Relaxed structures from a DFT study of dicobalt hexacarbonyl tert-butylacetylene adsorbed on hydroxylated monoclinic ZrO2(-111), with 4.5 bridging OH per nm²

They can include metastable forms and reference structures, such as a clean host or a free molecule. Learned potentials proposed many of the starting structures, and made any amorphous part.

A slab (C12Co2H22O84Zr36), relaxed in r2SCAN+rVV10 with the first 45 atoms held:
156
Lattice="11.9703 0 0 -4.9808 11.1149 0 0 0 34" pbc="T T F"
H 0.136 2.003 5.001
H 6.455 5.707 5.001
H 0.808 9.414 5
H 7.439 2.711 5.131
H 1.79 6.416 5.131
H -3.862 10.115 5.135
O -0.314 2.757 5.399
O 6.005 6.461 5.4
O 0.357 10.167 5.4
O 7.946 3.331 5.665
O 2.297 7.037 5.664
O -3.355 10.739 5.665
O 10.665 0.424 6.316
O 5.014 4.129 6.315
O -0.636 7.834 6.316
O 4.149 0.677 6.63
O 8.146 0.699 6.563
Zr 9.684 2.355 6.648
O -1.501 4.382 6.631
O 2.496 4.404 6.561
Zr 4.033 6.059 6.648
O -3.155 8.109 6.562
O 4.819 8.087 6.63
Zr -1.617 9.764 6.647
Zr 3.741 2.632 7.046
Zr -1.91 6.337 7.046
Zr 4.411 10.042 7.046
Zr 6.226 0.108 7.101
Zr 0.575 3.813 7.1
Zr 6.894 7.518 7.101
O 1.75 2.014 7.175
O 8.07 5.719 7.178
O 2.42 9.424 7.178
Zr 0.501 0.4 7.405
Zr 6.821 4.106 7.405
Zr 1.17 7.811 7.405
O 5.89 2.14 7.743
O 0.24 5.845 7.743
O 6.559 9.55 7.743
O -0.659 2.231 8.026
O 5.661 5.936 8.027
O 0.011 9.641 8.027
O 8.57 3.07 8.241
O 2.919 6.775 8.241
O -2.731 10.48 8.24
O 3.796 3.011 8.99
O -1.852 6.719 8.987
O 4.467 10.426 8.986
O 6.684 0.199 9.32
O 1.037 3.899 9.318
O 7.353 7.604 9.314
O 0.243 0.317 9.546
O 6.562 4.02 9.545
O 0.909 7.723 9.547
Zr 5.561 2.033 9.846
Zr -0.086 5.735 9.846
Zr 6.23 9.44 9.842
O 4.248 0.465 10.017
O -1.404 4.169 10.008
O 4.914 7.873 10.01
Zr -0.281 2.34 10.17
Zr 6.035 6.045 10.165
Zr 0.385 9.753 10.179
Zr 8.622 3.556 10.258
Zr 2.966 7.258 10.262
Zr -2.68 10.968 10.266
O 9.742 1.726 10.42
O 4.091 5.43 10.415
O -1.558 9.136 10.422
Zr 8.424 0.16 10.582
Zr 2.775 3.864 10.59
Zr -2.875 7.571 10.579
O 1.782 1.875 10.888
O 8.098 5.581 10.877
O 2.444 9.284 10.88
O 7.301 2 11.118
O 1.652 5.694 11.117
O -3.999 9.404 11.101
O 4.55 2.894 11.445
O -1.113 6.586 11.44
O 5.2 10.283 11.434
O -0.223 2.843 12.19
O 6.094 6.532 12.192
O 0.434 10.24 12.212
O 8.991 3.663 12.392
O 3.35 7.353 12.395
O -2.294 11.066 12.406
O 8.095 0.049 12.682
O 2.453 3.755 12.698
O -3.202 7.464 12.684
Zr 1.526 1.774 13.025
Zr 7.855 5.487 13.007
Zr 2.199 9.189 13.019
O 0.256 0.178 13.207
O 0.942 7.574 13.241
Zr 7.77 2.083 13.327
O 6.597 3.893 13.31
Zr 2.115 5.783 13.344
Zr -3.544 9.496 13.317
Zr 4.602 3.252 13.388
Zr -1.047 6.971 13.379
Zr 5.263 10.675 13.37
O 9.831 1.514 13.792
Zr -1.343 3.547 13.783
O 4.199 5.216 13.836
Zr 4.968 7.254 13.775
O -1.466 8.926 13.833
Zr -0.677 10.937 13.83
O 5.844 1.496 13.862
O 0.19 5.196 13.865
O 6.508 8.903 13.864
O 3.318 1.761 14.121
O -2.325 5.476 14.109
O 3.997 9.173 14.107
O 1.096 9.93 14.735
O 0.372 2.54 14.752
O 6.739 6.3 14.758
O 8.694 3.162 15.027
O 3.01 6.871 15.036
O -2.749 10.539 15.023
H 7.261 6.974 15.207
H 0.877 3.161 15.289
H 1.752 0.163 15.414
H 8.255 3.942 15.384
H 2.556 7.638 15.407
H 1.586 10.483 15.353
H 6 4.527 15.862
O 2.168 4.204 16.414
O 4.522 0.423 16.465
O 7.668 0.719 16.652
C 4.489 1.468 16.942
C 3.086 3.757 16.936
C 5.834 4.15 16.864
C 7.372 1.669 17.22
H 6.372 7.072 17.286
H 3.879 6.545 17.436
Co 4.468 3.048 17.726
O 9.405 4.522 18.017
Co 6.878 3.118 18.137
C 8.402 3.978 18.072
C 5.605 4.616 18.1
C 6.483 6.897 18.357
C 4.027 6.46 18.515
H 7.492 6.529 18.548
C 5.419 5.903 18.849
H 3.243 5.818 18.923
H 6.365 7.849 18.879
H 3.918 7.453 18.96
C 3.829 2.769 19.368
C 6.837 2.628 19.852
O 3.399 2.595 20.411
C 5.555 5.707 20.357
H 6.56 5.371 20.619
H 4.839 4.973 20.729
O 6.789 2.313 20.948
H 5.367 6.651 20.873

A slab (C12Co2H22O84Zr36), relaxed in r2SCAN+rVV10 with the first 45 atoms held:
156
Lattice="11.9703 0 0 -4.9808 11.1149 0 0 0 34" pbc="T T F"
H 0.136 2.003 5.001
H 6.455 5.707 5.001
H 0.808 9.414 5
H 7.439 2.711 5.131
H 1.79 6.416 5.131
H -3.862 10.115 5.135
O -0.314 2.757 5.399
O 6.005 6.461 5.4
O 0.357 10.167 5.4
O 7.946 3.331 5.665
O 2.297 7.037 5.664
O -3.355 10.739 5.665
O 10.665 0.424 6.316
O 5.014 4.129 6.315
O -0.636 7.834 6.316
O 4.149 0.677 6.63
O 8.146 0.699 6.563
Zr 9.684 2.355 6.648
O -1.501 4.382 6.631
O 2.496 4.404 6.561
Zr 4.033 6.059 6.648
O -3.155 8.109 6.562
O 4.819 8.087 6.63
Zr -1.617 9.764 6.647
Zr 3.741 2.632 7.046
Zr -1.91 6.337 7.046
Zr 4.411 10.042 7.046
Zr 6.226 0.108 7.101
Zr 0.575 3.813 7.1
Zr 6.894 7.518 7.101
O 1.75 2.014 7.175
O 8.07 5.719 7.178
O 2.42 9.424 7.178
Zr 0.501 0.4 7.405
Zr 6.821 4.106 7.405
Zr 1.17 7.811 7.405
O 5.89 2.14 7.743
O 0.24 5.845 7.743
O 6.559 9.55 7.743
O -0.659 2.231 8.026
O 5.661 5.936 8.027
O 0.011 9.641 8.027
O 8.57 3.07 8.241
O 2.919 6.775 8.241
O -2.731 10.48 8.24
O 3.796 3.013 8.988
O -1.853 6.716 8.989
O 4.467 10.425 8.987
O 6.684 0.196 9.317
O 1.036 3.902 9.319
O 7.354 7.605 9.317
O 0.241 0.315 9.546
O 6.562 4.021 9.546
O 0.912 7.725 9.546
Zr 5.561 2.03 9.844
Zr -0.088 5.736 9.844
Zr 6.231 9.441 9.845
O 4.245 0.464 10.012
O -1.403 4.17 10.013
O 4.916 7.873 10.011
Zr -0.283 2.34 10.171
Zr 6.037 6.045 10.171
Zr 0.385 9.751 10.169
Zr 8.619 3.558 10.264
Zr 2.97 7.262 10.261
Zr -2.683 10.964 10.264
O 9.743 1.726 10.42
O 4.091 5.431 10.42
O -1.561 9.135 10.417
Zr 8.425 0.162 10.583
Zr 2.774 3.864 10.586
Zr -2.877 7.57 10.586
O 1.776 1.873 10.885
O 8.099 5.581 10.886
O 2.445 9.287 10.881
O 7.302 1.995 11.109
O 1.651 5.703 11.119
O -4 9.402 11.112
O 4.537 2.879 11.438
O -1.101 6.596 11.441
O 5.203 10.288 11.44
O -0.226 2.837 12.198
O 6.097 6.541 12.195
O 0.436 10.237 12.196
O 8.998 3.659 12.396
O 3.343 7.369 12.396
O -2.303 11.062 12.398
O 8.095 0.051 12.687
O 2.44 3.751 12.689
O -3.197 7.463 12.69
Zr 1.527 1.776 13.024
Zr 7.845 5.485 13.027
Zr 2.201 9.197 13.017
O 0.265 0.174 13.239
O 6.59 3.879 13.245
Zr 7.766 2.087 13.33
Zr 2.128 5.789 13.324
O 0.947 7.592 13.305
Zr -3.541 9.491 13.336
Zr 4.601 3.257 13.377
Zr -1.049 6.967 13.379
Zr 5.267 10.672 13.378
O 9.838 1.517 13.798
Zr -1.347 3.538 13.788
O 4.189 5.215 13.779
Zr 4.98 7.249 13.792
O -1.458 8.923 13.834
Zr -0.681 10.956 13.793
O 5.841 1.492 13.857
O 0.199 5.2 13.875
O 6.506 8.904 13.86
O 3.322 1.762 14.113
O -2.321 5.47 14.108
O 3.992 9.175 14.121
O 1.08 9.994 14.744
O 0.387 2.542 14.763
O 6.709 6.259 14.754
O 8.649 3.145 15.03
O 3.053 6.843 15.036
O -2.682 10.563 15.028
H 0.891 3.139 15.326
H 7.226 6.833 15.33
H 1.581 10.637 15.258
H 1.85 0.21 15.413
H 8.195 3.892 15.438
H 2.646 7.62 15.436
H 0.591 7.79 15.704
H 1.222 4.848 16.43
H -1.376 5.218 16.375
O -3.244 7.837 16.44
C 0.439 7.675 16.767
C -2.303 8.114 17.035
O 4.42 0.181 17.07
O 2.64 10.714 17.317
C -1.366 4.962 17.437
C -0.711 10.22 17.435
H -1.493 3.881 17.538
C 1.106 4.593 17.488
H 0.9 3.524 17.59
C 2.197 9.737 17.717
C 0.178 6.848 17.785
H -2.223 5.448 17.907
Co -0.865 8.519 17.931
H 2.05 4.802 17.99
C -0.052 5.399 18.099
O 4.004 6.671 18.123
C 3.01 7.235 18.155
Co 1.539 8.183 18.29
C -0.12 5.149 19.603
C -1.496 8.467 19.602
H -0.306 4.091 19.799
H 0.817 5.427 20.088
H -0.927 5.725 20.06
C 1.445 8.256 20.064
O -1.923 8.43 20.66
O 1.375 8.307 21.203

A slab (C12Co2H22O84Zr36), relaxed in r2SCAN+rVV10 with the first 45 atoms held:
156
Lattice="11.9703 0 0 -4.9808 11.1149 0 0 0 34" pbc="T T F"
H 0.136 2.003 5.001
H 6.455 5.707 5.001
H 0.808 9.414 5
H 7.439 2.711 5.131
H 1.79 6.416 5.131
H -3.862 10.115 5.135
O -0.314 2.757 5.399
O 6.005 6.461 5.4
O 0.357 10.167 5.4
O 7.946 3.331 5.665
O 2.297 7.037 5.664
O -3.355 10.739 5.665
O 10.665 0.424 6.316
O 5.014 4.129 6.315
O -0.636 7.834 6.316
O 4.149 0.677 6.63
O 8.146 0.699 6.563
Zr 9.684 2.355 6.648
O -1.501 4.382 6.631
O 2.496 4.404 6.561
Zr 4.033 6.059 6.648
O -3.155 8.109 6.562
O 4.819 8.087 6.63
Zr -1.617 9.764 6.647
Zr 3.741 2.632 7.046
Zr -1.91 6.337 7.046
Zr 4.411 10.042 7.046
Zr 6.226 0.108 7.101
Zr 0.575 3.813 7.1
Zr 6.894 7.518 7.101
O 1.75 2.014 7.175
O 8.07 5.719 7.178
O 2.42 9.424 7.178
Zr 0.501 0.4 7.405
Zr 6.821 4.106 7.405
Zr 1.17 7.811 7.405
O 5.89 2.14 7.743
O 0.24 5.845 7.743
O 6.559 9.55 7.743
O -0.659 2.231 8.026
O 5.661 5.936 8.027
O 0.011 9.641 8.027
O 8.57 3.07 8.241
O 2.919 6.775 8.241
O -2.731 10.48 8.24
O 3.798 3.014 8.987
O -1.853 6.721 8.985
O 4.466 10.421 8.991
O 6.687 0.195 9.319
O 1.033 3.899 9.314
O 7.353 7.609 9.32
O 0.242 0.315 9.544
O 6.56 4.018 9.547
O 0.912 7.727 9.546
Zr 5.564 2.03 9.846
Zr -0.09 5.735 9.841
Zr 6.23 9.443 9.846
O 4.246 0.464 10.007
O -1.406 4.168 10.01
O 4.917 7.874 10.017
Zr -0.286 2.34 10.164
Zr 6.035 6.048 10.179
Zr 0.388 9.749 10.17
Zr 8.616 3.554 10.262
Zr 2.97 7.263 10.267
Zr -2.679 10.966 10.258
O 9.741 1.725 10.415
O 4.092 5.431 10.423
O -1.559 9.136 10.419
Zr 8.425 0.16 10.59
Zr 2.775 3.866 10.579
Zr -2.878 7.57 10.582
O 1.778 1.876 10.877
O 8.093 5.579 10.88
O 2.451 9.285 10.888
O 7.302 1.99 11.117
O 1.651 5.699 11.101
O -4 9.41 11.117
O 4.537 2.881 11.44
O -1.121 6.579 11.434
O 5.218 10.303 11.445
O -0.226 2.828 12.192
O 6.084 6.536 12.213
O 0.446 10.253 12.19
O 9 3.648 12.395
O 3.355 7.361 12.406
O -2.31 11.072 12.391
O 8.102 0.051 12.698
O 2.448 3.759 12.684
O -3.207 7.46 12.682
Zr 1.535 1.781 13.006
Zr 7.848 5.484 13.02
Zr 2.194 9.184 13.025
O 6.593 3.869 13.242
O 0.925 7.587 13.207
O 0.276 0.188 13.307
Zr 7.765 2.078 13.344
Zr 2.106 5.791 13.317
Zr -3.533 9.494 13.327
Zr 4.603 3.266 13.379
Zr -1.058 6.971 13.37
Zr 5.27 10.662 13.388
O 9.848 1.511 13.836
Zr -1.352 3.549 13.774
O 4.184 5.221 13.833
Zr 4.972 7.232 13.831
O -1.471 8.925 13.793
Zr -0.675 10.957 13.783
O 5.84 1.491 13.865
O 0.186 5.198 13.863
O 6.513 8.907 13.863
O 3.324 1.77 14.109
O -2.324 5.468 14.107
O 3.987 9.171 14.121
O 6.746 6.227 14.736
O 0.418 2.592 14.759
O 1.039 9.948 14.752
O 8.661 3.166 15.038
O 2.901 6.834 15.023
O -2.611 10.573 15.026
H 0.942 3.26 15.216
H 1.544 10.569 15.289
H 1.931 0.239 15.382
H 8.206 3.932 15.408
H 7.235 6.781 15.353
H 2.422 7.573 15.414
H -0.353 0.835 15.861
O 7.797 0.495 16.417
O 5.191 7.835 16.465
O -3.642 8.15 16.669
C 8.715 0.047 16.938
C 11.455 0.459 16.863
C 5.15 8.88 16.943
C -3.94 9.103 17.229
H -0.06 3.404 17.267
H 9.443 2.822 17.463
Co 5.12 10.459 17.727
O 3.046 0.879 17.996
C 2.051 0.319 18.061
C 11.22 0.925 18.098
Co -4.442 10.556 18.138
C 0.081 3.226 18.334
C 9.609 2.737 18.539
H 1.102 2.878 18.499
C -0.951 2.21 18.848
H -0.043 4.174 18.863
H 8.847 2.077 18.958
H 9.487 3.725 18.99
C 4.486 10.176 19.371
C -4.474 10.077 19.856
C -0.784 2.02 20.354
O 4.061 10.003 20.416
H 0.233 1.707 20.598
H 10.494 1.27 20.739
H -0.983 2.96 20.871
O 7.455 9.77 20.955

A slab (C12Co2H22O84Zr36), relaxed in r2SCAN+rVV10 with the first 45 atoms held:
156
Lattice="11.9703 0 0 -4.9808 11.1149 0 0 0 34" pbc="T T F"
H 0.136 2.003 5.001
H 6.455 5.707 5.001
H 0.808 9.414 5
H 7.439 2.711 5.131
H 1.79 6.416 5.131
H -3.862 10.115 5.135
O -0.314 2.757 5.399
O 6.005 6.461 5.4
O 0.357 10.167 5.4
O 7.946 3.331 5.665
O 2.297 7.037 5.664
O -3.355 10.739 5.665
O 10.665 0.424 6.316
O 5.014 4.129 6.315
O -0.636 7.834 6.316
O 4.149 0.677 6.63
O 8.146 0.699 6.563
Zr 9.684 2.355 6.648
O -1.501 4.382 6.631
O 2.496 4.404 6.561
Zr 4.033 6.059 6.648
O -3.155 8.109 6.562
O 4.819 8.087 6.63
Zr -1.617 9.764 6.647
Zr 3.741 2.632 7.046
Zr -1.91 6.337 7.046
Zr 4.411 10.042 7.046
Zr 6.226 0.108 7.101
Zr 0.575 3.813 7.1
Zr 6.894 7.518 7.101
O 1.75 2.014 7.175
O 8.07 5.719 7.178
O 2.42 9.424 7.178
Zr 0.501 0.4 7.405
Zr 6.821 4.106 7.405
Zr 1.17 7.811 7.405
O 5.89 2.14 7.743
O 0.24 5.845 7.743
O 6.559 9.55 7.743
O -0.659 2.231 8.026
O 5.661 5.936 8.027
O 0.011 9.641 8.027
O 8.57 3.07 8.241
O 2.919 6.775 8.241
O -2.731 10.48 8.24
O 3.797 3.013 8.988
O -1.853 6.716 8.989
O 4.467 10.424 8.987
O 6.684 0.196 9.317
O 1.037 3.902 9.319
O 7.355 7.605 9.317
O 0.241 0.314 9.546
O 6.562 4.021 9.546
O 0.912 7.724 9.546
Zr 5.562 2.03 9.844
Zr -0.087 5.736 9.844
Zr 6.231 9.441 9.845
O 4.245 0.463 10.012
O -1.403 4.17 10.014
O 4.916 7.873 10.011
Zr -0.283 2.34 10.171
Zr 6.038 6.044 10.171
Zr 0.385 9.751 10.17
Zr 8.62 3.558 10.264
Zr 2.971 7.262 10.261
Zr -2.683 10.964 10.264
O 9.744 1.726 10.42
O 4.091 5.431 10.42
O -1.56 9.135 10.417
Zr 8.425 0.161 10.583
Zr 2.775 3.863 10.586
Zr -2.877 7.57 10.586
O 1.776 1.872 10.885
O 8.1 5.58 10.886
O 2.445 9.287 10.882
O 7.303 1.994 11.109
O 1.652 5.703 11.119
O -4 9.402 11.112
O 4.537 2.879 11.438
O -1.1 6.596 11.441
O 5.204 10.288 11.44
O -0.226 2.836 12.198
O 6.097 6.54 12.195
O 0.437 10.237 12.197
O 8.999 3.658 12.396
O 3.344 7.369 12.396
O -2.303 11.061 12.399
O 8.096 0.051 12.687
O 2.44 3.75 12.689
O -3.197 7.462 12.69
Zr 1.527 1.775 13.024
Zr 7.846 5.484 13.027
Zr 2.202 9.197 13.018
O 0.265 0.173 13.241
O 6.59 3.879 13.245
Zr 7.766 2.087 13.33
Zr 2.129 5.789 13.323
O 0.949 7.592 13.307
Zr -3.54 9.489 13.337
Zr 4.601 3.255 13.377
Zr -1.048 6.965 13.379
Zr 5.268 10.672 13.378
O 9.838 1.516 13.798
Zr -1.347 3.537 13.788
O 4.189 5.214 13.778
Zr 4.981 7.249 13.792
O -1.456 8.922 13.832
Zr -0.68 10.954 13.794
O 5.841 1.492 13.858
O 0.201 5.2 13.876
O 6.507 8.903 13.86
O 3.322 1.761 14.114
O -2.32 5.468 14.108
O 3.992 9.175 14.121
O 1.08 9.995 14.746
O 0.388 2.543 14.763
O 6.709 6.258 14.753
O 8.649 3.145 15.03
O 3.059 6.844 15.034
O -2.679 10.558 15.03
H 0.894 3.146 15.319
H 7.226 6.83 15.331
H 1.58 10.642 15.256
H 1.852 0.203 15.418
H 8.195 3.892 15.438
H 2.655 7.622 15.435
H 0.613 7.78 15.697
H 1.325 4.846 16.41
H -1.286 5.164 16.352
O -3.219 7.789 16.447
C 0.472 7.654 16.761
C -2.278 8.059 17.044
O 4.395 0.143 17.105
O 2.622 10.73 17.327
C -1.274 4.904 17.414
H -1.387 3.822 17.513
C 1.208 4.581 17.465
C -0.715 10.176 17.459
H 1.022 3.508 17.559
C 2.198 9.742 17.719
C 0.233 6.816 17.774
H -2.139 5.378 17.882
Co -0.84 8.468 17.939
H 2.146 4.804 17.971
C 0.033 5.361 18.079
O 4.07 6.719 18.087
C 3.063 7.257 18.13
Co 1.571 8.171 18.281
C -0.031 5.098 19.581
C -1.458 8.381 19.613
H -0.191 4.034 19.768
H -0.852 5.65 20.042
H 0.9 5.393 20.069
C 1.489 8.223 20.057
O -1.874 8.32 20.674
O 1.427 8.259 21.198

A slab (C12Co2H22O84Zr36), relaxed in r2SCAN+rVV10 with the first 45 atoms held:
156
Lattice="11.9703 0 0 -4.9808 11.1149 0 0 0 34" pbc="T T F"
H 0.136 2.003 5.001
H 6.455 5.707 5.001
H 0.808 9.414 5
H 7.439 2.711 5.131
H 1.79 6.416 5.131
H -3.862 10.115 5.135
O -0.314 2.757 5.399
O 6.005 6.461 5.4
O 0.357 10.167 5.4
O 7.946 3.331 5.665
O 2.297 7.037 5.664
O -3.355 10.739 5.665
O 10.665 0.424 6.316
O 5.014 4.129 6.315
O -0.636 7.834 6.316
O 4.149 0.677 6.63
O 8.146 0.699 6.563
Zr 9.684 2.355 6.648
O -1.501 4.382 6.631
O 2.496 4.404 6.561
Zr 4.033 6.059 6.648
O -3.155 8.109 6.562
O 4.819 8.087 6.63
Zr -1.617 9.764 6.647
Zr 3.741 2.632 7.046
Zr -1.91 6.337 7.046
Zr 4.411 10.042 7.046
Zr 6.226 0.108 7.101
Zr 0.575 3.813 7.1
Zr 6.894 7.518 7.101
O 1.75 2.014 7.175
O 8.07 5.719 7.178
O 2.42 9.424 7.178
Zr 0.501 0.4 7.405
Zr 6.821 4.106 7.405
Zr 1.17 7.811 7.405
O 5.89 2.14 7.743
O 0.24 5.845 7.743
O 6.559 9.55 7.743
O -0.659 2.231 8.026
O 5.661 5.936 8.027
O 0.011 9.641 8.027
O 8.57 3.07 8.241
O 2.919 6.775 8.241
O -2.731 10.48 8.24
O 3.802 3.016 8.992
O -1.86 6.716 8.98
O 4.456 10.391 9.001
O 6.691 0.188 9.334
O 1.029 3.883 9.303
O 7.343 7.61 9.317
O 0.242 0.311 9.544
O 6.563 4.017 9.543
O 0.914 7.73 9.539
Zr -0.089 5.729 9.839
Zr 5.558 2.037 9.862
Zr 6.221 9.441 9.854
O 4.252 0.474 10.024
O -1.397 4.166 10.049
O 4.914 7.868 10.086
Zr -0.277 2.328 10.165
Zr 8.624 3.535 10.246
Zr 6.047 6.038 10.157
Zr 0.393 9.747 10.169
Zr 2.953 7.236 10.283
Zr -2.679 10.976 10.253
O 9.729 1.71 10.387
O 4.099 5.436 10.431
O -1.565 9.155 10.395
Zr 8.426 0.145 10.613
Zr 2.774 3.869 10.583
Zr -2.868 7.583 10.573
O 1.789 1.881 10.878
O 8.126 5.568 10.852
O 2.445 9.248 10.925
O 7.3 1.995 11.124
O 1.637 5.685 11.065
O -3.994 9.41 11.115
O -1.082 6.675 11.41
O 4.567 2.93 11.467
O 5.234 10.313 11.467
O -0.251 2.716 12.185
O 6.142 6.486 12.191
O 0.434 10.208 12.194
O 8.971 3.636 12.389
O -2.313 11.087 12.389
O 3.229 7.3 12.505
O 8.064 0.031 12.701
O 2.457 3.75 12.681
O -3.202 7.435 12.675
Zr 1.508 1.774 13.028
Zr 7.89 5.438 12.977
Zr 2.146 9.173 13.065
O 0.285 0.152 13.35
Zr 7.743 2.055 13.337
Zr -3.489 9.502 13.309
Zr 4.577 3.3 13.424
O 6.588 3.906 13.389
Zr 2.028 5.682 13.437
Zr -1.087 6.939 13.365
Zr 5.274 10.659 13.421
O 0.022 5.107 13.519
O 0.936 7.537 13.582
Zr 4.99 7.26 13.7
O 5.799 1.492 13.776
O 9.829 1.48 13.772
Zr -1.36 3.514 13.768
O -1.471 8.935 13.751
Zr -0.683 10.993 13.782
O 4.163 5.312 13.905
O 6.562 8.831 13.855
O 3.986 9.139 14.033
O 3.311 1.793 14.117
O -2.354 5.452 14.147
O 0.427 2.659 14.747
O 6.936 6.375 14.773
H 7.244 7.301 14.757
O 1.006 10.027 14.782
O 8.665 3.085 15.025
O -2.589 10.566 15.035
H 0.992 3.334 15.162
H 0.741 9.261 15.304
H 1.95 0.216 15.423
H 8.201 3.861 15.356
O 1.946 5.3 15.437
O 4.489 7.307 15.838
H 1.091 5.449 15.852
O 5.18 3.6 16.323
O 5.84 10.43 16.317
C 5.832 4.523 16.509
O -2.535 7.86 16.529
Co 6.851 5.919 16.735
C 5.236 6.995 16.782
C 6.236 9.527 16.9
C 8.379 7.83 16.99
C 8.43 5.149 17.212
H 3.112 8.725 17.449
O 9.346 4.702 17.721
H 2.621 6.191 17.703
Co 6.842 8.112 17.791
C 5.087 7.021 18.209
C 6.303 6.36 18.536
C 3.312 8.749 18.522
H 4.012 9.564 18.723
C 2.836 6.299 18.769
C 3.873 7.412 19.015
H 2.378 8.972 19.042
H 3.201 5.339 19.14
H 1.908 6.537 19.296
C 7.415 8.748 19.335
H 6.585 5.949 19.5
O 7.799 9.173 20.325
C 4.213 7.499 20.5
H 4.958 8.274 20.695
H 4.594 6.549 20.881
H 3.315 7.748 21.07
